Relaxed structures from a DFT study of these cases:
- O in place of one Ta atom 0.6 Å below the N-terminated ε-TaN(10-11) surface
- O in place of one Ta atom 0.9 Å below the N-terminated ε-TaN(10-11) surface
- O in place of one Ta atom 3.3 Å below the N-terminated ε-TaN(10-11) surface
- O in place of one Ta atom 3.7 Å below the N-terminated ε-TaN(10-11) surface

They can include metastable forms, forms that only their symmetry keeps from distorting, and reference structures, such as a clean host or a free molecule. Many lattices were held, and may come from another functional. Learned potentials proposed many of the starting structures, and made any amorphous part.

A slab (45 N, 1 O and 44 Ta atoms), relaxed in rev-vdW-DF2 with the first 33 atoms held:
90
Lattice="9.488 0 0 -3.4012 8.8574 0 0 0 25.2" pbc="T T F"
N 0.359 2.33 5.5
N 5.551 5.282 5.5
N 1.255 8.235 5.5
Ta 6.535 0.306 6.053
Ta 2.239 3.258 6.053
Ta -2.057 6.211 6.053
Ta 0.359 0.523 6.462
N 7.238 2.316 6.462
Ta 5.551 3.475 6.462
N 2.942 5.268 6.462
Ta 1.254 6.428 6.462
N -1.355 8.221 6.462
Ta 3.671 0.74 6.87
Ta -0.625 3.692 6.87
Ta 4.566 6.645 6.87
N 3.864 2.828 7.423
N -0.433 5.78 7.423
N 4.759 8.732 7.423
N 5.551 0.68 7.949
N 1.254 3.633 7.949
N 6.446 6.585 7.949
Ta 7.431 1.608 8.502
Ta 3.134 4.561 8.502
Ta -1.162 7.513 8.502
N 2.942 0.666 8.91
Ta 1.254 1.825 8.91
N -1.355 3.619 8.91
Ta 6.446 4.778 8.91
N 3.837 6.571 8.91
Ta 2.15 7.73 8.91
Ta 4.566 2.043 9.318
Ta 0.27 4.995 9.318
Ta 5.462 7.948 9.318
N -0.44 1.181 9.862
N 4.767 4.131 9.875
N 0.467 7.088 9.88
N 6.437 1.976 10.415
N 2.156 4.915 10.396
N -2.146 7.885 10.399
Ta 8.317 2.914 10.946
Ta 4.035 5.855 10.952
Ta -0.242 8.855 11.024
N 3.857 1.976 11.304
Ta 2.18 3.098 11.343
Ta 6.408 0.162 11.37
N -0.459 4.92 11.362
Ta -2.141 6.08 11.354
N 4.703 7.867 11.355
Ta 0.237 0.382 11.756
Ta 5.421 3.311 11.809
Ta 1.185 6.285 11.775
N 0.467 2.481 12.293
N 5.668 5.439 12.32
N 1.358 8.323 12.309
N 2.066 0.324 12.792
N 7.342 3.28 12.834
N 3.062 6.23 12.855
Ta -0.244 4.213 13.408
Ta 4.926 7.168 13.412
N 9.016 0.325 13.798
Ta 7.334 1.478 13.819
N 4.808 3.291 13.837
Ta 3.113 4.417 13.799
N 0.455 6.232 13.822
Ta -1.226 7.41 13.772
Ta 1.181 1.671 14.129
Ta 6.389 4.653 14.213
Ta 2.044 7.664 14.196
N 1.398 3.762 14.727
N 6.589 6.757 14.741
N 5.695 0.798 14.845
O 2.999 1.63 15.035
N -1.205 4.554 15.311
N 3.954 7.499 15.287
Ta 4.973 2.559 15.798
Ta 0.701 5.589 15.87
Ta 5.917 8.534 15.869
N 0.486 1.663 16.235
Ta 8.215 2.672 16.185
Ta 3.919 5.649 16.206
N 5.646 4.589 16.266
N 1.324 7.613 16.285
Ta -0.352 8.766 16.28
Ta -2.173 6.059 16.542
Ta 6.469 0.072 16.582
Ta 2.168 2.934 16.572
N 6.598 1.976 17.086
N 2.299 4.896 17.08
N -1.981 7.956 17.101
N 3.578 1.728 17.3
